Relaxed structures from a DFT study of the gas-phase abstraction TiBr4 + SiCl3 → TiBr3 + SiBrCl3

They can include metastable forms and fragments. Learned potentials proposed many of the starting structures.

The products' complex (4 Br, 3 Cl, 1 Si and 1 Ti atoms, doublet), relaxed in ωB97X-D3(BJ):
9
pbc="F F F"
Ti -0.581 -1.84 -0.291
Br 0.053 -0.058 1.521
Br -2.015 -0.59 -1.695
Br -1.764 -3.165 1.293
Br 1.495 -2.706 -0.977
Cl -1.088 2.767 -0.07
Si 0.585 1.725 0.269
Cl 1.431 1.076 -1.421
Cl 1.883 2.79 1.372

The reactants' complex (4 Br, 3 Cl, 1 Si and 1 Ti atoms, doublet), relaxed in ωB97X-D3(BJ):
9
pbc="F F F"
Ti -0.775 1.063 0.559
Br -2.033 2.789 1.472
Br 1.399 1.467 1.27
Br -1.699 -0.879 1.435
Br -1.056 1.264 -1.737
Cl 2.193 -0.293 -1.761
Si 0.752 -1.03 -0.541
Cl 1.645 -2.106 0.926
Cl -0.426 -2.276 -1.624
